Relaxed structures: Sb4TeSe3Cl4

Biaxial strain was applied to Sb4TeSe3Cl4 in the (0001) plane. Positive strain is tensile. The atoms and the rest of the lattice relaxed, so that the only stress is the imposed one.

Sb4TeSe3Cl4 (P3m1), relaxed in LDA (VASP):
{"group": "P3m1", "cell": {"a": 7.963, "c": 5.919}, "sites": [["Cl", "1b", "1/3", "2/3", 0.7108], ["Cl", "3d", 0.3147, 0.1574, 0.715], ["Sb", "1a", 0, 0, 0.9983], ["Sb", "3d", 0.0061, 0.503, 0.0016], ["Se", "3d", 0.1711, 0.3422, 0.2589], ["Te", "1c", "2/3", "1/3", 0.302]]}

Sb4TeSe3Cl4 (P3m1), relaxed in BEEF-vdW (VASP):
{"group": "P3m1", "cell": {"a": 8.26, "c": 6.586}, "sites": [["Cl", "1b", "1/3", "2/3", 0.7414], ["Cl", "3d", 0.3007, 0.1504, 0.7347], ["Sb", "1a", 0, 0, 0.976], ["Sb", "3d", 0.0108, 0.5054, 0.0115], ["Se", "3d", 0.1731, 0.3462, 0.234], ["Te", "1c", "2/3", "1/3", 0.2799]]}

Sb4TeSe3Cl4 (P3m1), -0.8% biaxial strain in the (0001) plane, relaxed in HSE06+D3 (VASP):
{"group": "P3m1", "cell": {"a": 8.072, "c": 6.347}, "sites": [["Cl", "1b", "1/3", "2/3", 0.7422], ["Cl", "3d", 0.2964, 0.1482, 0.7269], ["Sb", "1a", 0, 0, 0.9686], ["Sb", "3d", 0.0108, 0.5054, 0.0136], ["Se", "3d", 0.174, 0.348, 0.2385], ["Te", "1c", "2/3", "1/3", 0.2899]]}

Sb4TeSe3Cl4 (P3m1), -0.8% biaxial strain in the (0001) plane, relaxed in rVV10 (our DFT code):
{"group": "P3m1", "cell": {"a": 8.144, "c": 6.116}, "sites": [["Cl", "1b", "1/3", "2/3", 0.7075], ["Cl", "3d", 0.319, 0.1595, 0.714], ["Sb", "1a", 0, 0, 0.9993], ["Sb", "3d", 0.006, 0.503, 0.0049], ["Se", "3d", 0.1697, 0.3394, 0.2584], ["Te", "1c", "2/3", "1/3", 0.2986]]}

Sb4TeSe3Cl4 (P3m1), -0.8% biaxial strain in the (0001) plane, relaxed in r2SCAN+D3(BJ) (our DFT code):
{"group": "P3m1", "cell": {"a": 8.073, "c": 6.203}, "sites": [["Cl", "1b", "1/3", "2/3", 0.7316], ["Cl", "3d", 0.2974, 0.1487, 0.7174], ["Sb", "1a", 0, 0, 0.9734], ["Sb", "3d", 0.0094, 0.5047, 0.0139], ["Se", "3d", 0.1734, 0.3469, 0.2463], ["Te", "1c", "2/3", "1/3", 0.3]]}

Sb4TeSe3Cl4 (P3m1), -0.8% biaxial strain in the (0001) plane, relaxed in LDA (VASP):
{"group": "P3m1", "cell": {"a": 7.9, "c": 5.973}, "sites": [["Cl", "1b", "1/3", "2/3", 0.2907], ["Cl", "3d", 0.3474, 0.1737, 0.2855], ["Sb", "1c", "2/3", "1/3", 0.0001], ["Sb", "3d", 0.1692, 0.3384, 0.9986], ["Se", "3d", 0.0067, 0.5034, 0.7403], ["Te", "1a", 0, 0, 0.6984]]}

Sb4TeSe3Cl4 (P3m1), -0.8% biaxial strain in the (0001) plane, relaxed in BEEF-vdW (VASP):
{"group": "P3m1", "cell": {"a": 8.193, "c": 6.625}, "sites": [["Cl", "1b", "1/3", "2/3", 0.7407], ["Cl", "3d", 0.3052, 0.1526, 0.7347], ["Sb", "1a", 0, 0, 0.978], ["Sb", "3d", 0.0091, 0.5045, 0.0106], ["Se", "3d", 0.1719, 0.3438, 0.2341], ["Te", "1c", "2/3", "1/3", 0.2805]]}

Sb4TeSe3Cl4 (P3m1), -1.6% biaxial strain in the (0001) plane, relaxed in HSE06+D3 (VASP):
{"group": "P3m1", "cell": {"a": 8.007, "c": 6.391}, "sites": [["Cl", "1b", "1/3", "2/3", 0.7431], ["Cl", "3d", 0.2997, 0.1499, 0.726], ["Sb", "1a", 0, 0, 0.9678], ["Sb", "3d", 0.0092, 0.5046, 0.0138], ["Se", "3d", 0.1728, 0.3457, 0.2385], ["Te", "1c", "2/3", "1/3", 0.2918]]}

Sb4TeSe3Cl4 (P3m1), -1.6% biaxial strain in the (0001) plane, relaxed in rVV10 (our DFT code):
{"group": "P3m1", "cell": {"a": 8.079, "c": 6.168}, "sites": [["Cl", "1b", "1/3", "2/3", 0.7068], ["Cl", "3d", 0.3212, 0.1606, 0.7138], ["Sb", "1a", 0, 0, 0.0002], ["Sb", "3d", 0.0053, 0.5027, 0.0048], ["Se", "3d", 0.1692, 0.3383, 0.2587], ["Te", "1c", "2/3", "1/3", 0.2985]]}

Sb4TeSe3Cl4 (P3m1), -1.6% biaxial strain in the (0001) plane, relaxed in r2SCAN+D3(BJ) (our DFT code):
{"group": "P3m1", "cell": {"a": 8.008, "c": 6.254}, "sites": [["Cl", "1b", "1/3", "2/3", 0.2677], ["Cl", "3d", 0.3659, 0.1829, 0.2832], ["Sb", "1c", "2/3", "1/3", 0.0272], ["Sb", "3d", 0.1706, 0.3413, 0.9859], ["Se", "3d", 0.0113, 0.5056, 0.7538], ["Te", "1a", 0, 0, 0.6991]]}

Sb4TeSe3Cl4 (P3m1), -1.6% biaxial strain in the (0001) plane, relaxed in LDA (VASP):
{"group": "P3m1", "cell": {"a": 7.837, "c": 6.028}, "sites": [["Cl", "1b", "1/3", "2/3", 0.7088], ["Cl", "3d", 0.3214, 0.1607, 0.7142], ["Sb", "1a", 0, 0, 0.0002], ["Sb", "3d", 0.0044, 0.5022, 0.0015], ["Se", "3d", 0.1694, 0.3389, 0.26], ["Te", "1c", "2/3", "1/3", 0.3017]]}

Sb4TeSe3Cl4 (P3m1), -1.6% biaxial strain in the (0001) plane, relaxed in BEEF-vdW (VASP):
{"group": "P3m1", "cell": {"a": 8.127, "c": 6.662}, "sites": [["Cl", "1b", "1/3", "2/3", 0.2605], ["Cl", "3d", 0.3558, 0.1779, 0.265], ["Sb", "1c", "2/3", "1/3", 0.0184], ["Sb", "3d", 0.1703, 0.3407, 0.9907], ["Se", "3d", 0.0079, 0.504, 0.7656], ["Te", "1a", 0, 0, 0.7194]]}

Sb4TeSe3Cl4 (P3m1), -2.4% biaxial strain in the (0001) plane, relaxed in HSE06+D3 (VASP):
{"group": "P3m1", "cell": {"a": 7.942, "c": 6.437}, "sites": [["Cl", "1b", "1/3", "2/3", 0.7436], ["Cl", "3d", 0.3033, 0.1517, 0.7253], ["Sb", "1a", 0, 0, 0.9676], ["Sb", "3d", 0.0076, 0.5038, 0.014], ["Se", "3d", 0.1716, 0.3432, 0.2384], ["Te", "1c", "2/3", "1/3", 0.2932]]}

Sb4TeSe3Cl4 (P3m1), -2.4% biaxial strain in the (0001) plane, relaxed in rVV10 (our DFT code):
{"group": "P3m1", "cell": {"a": 8.013, "c": 6.219}, "sites": [["Cl", "1b", "1/3", "2/3", 0.2937], ["Cl", "3d", 0.3438, 0.1719, 0.2866], ["Sb", "1c", "2/3", "1/3", 0.9991], ["Sb", "3d", 0.169, 0.338, 0.9953], ["Se", "3d", 0.0042, 0.5021, 0.7409], ["Te", "1a", 0, 0, 0.7013]]}

Sb4TeSe3Cl4 (P3m1), -2.4% biaxial strain in the (0001) plane, relaxed in r2SCAN+D3(BJ) (our DFT code):
{"group": "P3m1", "cell": {"a": 7.943, "c": 6.304}, "sites": [["Cl", "1b", "1/3", "2/3", 0.2675], ["Cl", "3d", 0.3625, 0.1813, 0.2836], ["Sb", "1c", "2/3", "1/3", 0.0274], ["Sb", "3d", 0.1699, 0.3399, 0.9858], ["Se", "3d", 0.0091, 0.5045, 0.7537], ["Te", "1a", 0, 0, 0.6981]]}

Sb4TeSe3Cl4 (P3m1), -2.4% biaxial strain in the (0001) plane, relaxed in LDA (VASP):
{"group": "P3m1", "cell": {"a": 7.773, "c": 6.077}, "sites": [["Cl", "1b", "1/3", "2/3", 0.2917], ["Cl", "3d", 0.3438, 0.1719, 0.2866], ["Sb", "1c", "2/3", "1/3", 0.9995], ["Sb", "3d", 0.1686, 0.3371, 0.9983], ["Se", "3d", 0.0047, 0.5023, 0.7396], ["Te", "1a", 0, 0, 0.6978]]}

Sb4TeSe3Cl4 (P3m1), -2.4% biaxial strain in the (0001) plane, relaxed in BEEF-vdW (VASP):
{"group": "P3m1", "cell": {"a": 8.061, "c": 6.7}, "sites": [["Cl", "1b", "1/3", "2/3", 0.7382], ["Cl", "3d", 0.315, 0.1575, 0.7349], ["Sb", "1a", 0, 0, 0.984], ["Sb", "3d", 0.006, 0.503, 0.0084], ["Se", "3d", 0.1696, 0.3392, 0.2348], ["Te", "1c", "2/3", "1/3", 0.2808]]}

Sb4TeSe3Cl4 (P3m1), -2.4% biaxial strain in the (0001) plane, other dimensions held, relaxed in HSE06+D3 (VASP):
{"group": "P3m1", "cell": {"a": 7.942, "c": 6.298}, "sites": [["Cl", "1b", "1/3", "2/3", 0.7357], ["Cl", "3d", 0.3043, 0.1522, 0.7224], ["Sb", "1a", 0, 0, 0.9737], ["Sb", "3d", 0.0076, 0.5038, 0.0119], ["Se", "3d", 0.1718, 0.3437, 0.2432], ["Te", "1c", "2/3", "1/3", 0.2959]]}

Sb4TeSe3Cl4 (P3m1), -2.4% biaxial strain in the (0001) plane, other dimensions held, relaxed in rVV10 (our DFT code):
{"group": "P3m1", "cell": {"a": 8.013, "c": 6.061}, "sites": [["Cl", "1b", "1/3", "2/3", 0.3008], ["Cl", "3d", 0.3455, 0.1727, 0.2918], ["Sb", "1c", "2/3", "1/3", 0.9964], ["Sb", "3d", 0.1693, 0.3385, 0.9957], ["Se", "3d", 0.0049, 0.5025, 0.7351], ["Te", "1a", 0, 0, 0.6972]]}

Sb4TeSe3Cl4 (P3m1), -2.4% biaxial strain in the (0001) plane, other dimensions held, relaxed in r2SCAN+D3(BJ) (our DFT code):
{"group": "P3m1", "cell": {"a": 7.943, "c": 6.151}, "sites": [["Cl", "1b", "1/3", "2/3", 0.2768], ["Cl", "3d", 0.3616, 0.1808, 0.2865], ["Sb", "1c", "2/3", "1/3", 0.0189], ["Sb", "3d", 0.17, 0.34, 0.9886], ["Se", "3d", 0.0099, 0.505, 0.7484], ["Te", "1a", 0, 0, 0.6961]]}

Sb4TeSe3Cl4 (P3m1), -2.4% biaxial strain in the (0001) plane, other dimensions held, relaxed in LDA (VASP):
{"group": "P3m1", "cell": {"a": 7.773, "c": 5.922}, "sites": [["Cl", "1b", "1/3", "2/3", 0.2993], ["Cl", "3d", 0.3464, 0.1732, 0.2922], ["Sb", "1c", "2/3", "1/3", 0.9972], ["Sb", "3d", 0.1689, 0.3377, 0.9986], ["Se", "3d", 0.0058, 0.5029, 0.7335], ["Te", "1a", 0, 0, 0.6931]]}

Sb4TeSe3Cl4 (P3m1), -2.4% biaxial strain in the (0001) plane, other dimensions held, relaxed in BEEF-vdW (VASP):
{"group": "P3m1", "cell": {"a": 8.061, "c": 6.587}, "sites": [["Cl", "1b", "1/3", "2/3", 0.7331], ["Cl", "3d", 0.3161, 0.158, 0.7317], ["Sb", "1a", 0, 0, 0.9869], ["Sb", "3d", 0.0059, 0.503, 0.0076], ["Se", "3d", 0.1696, 0.3392, 0.2386], ["Te", "1c", "2/3", "1/3", 0.2837]]}
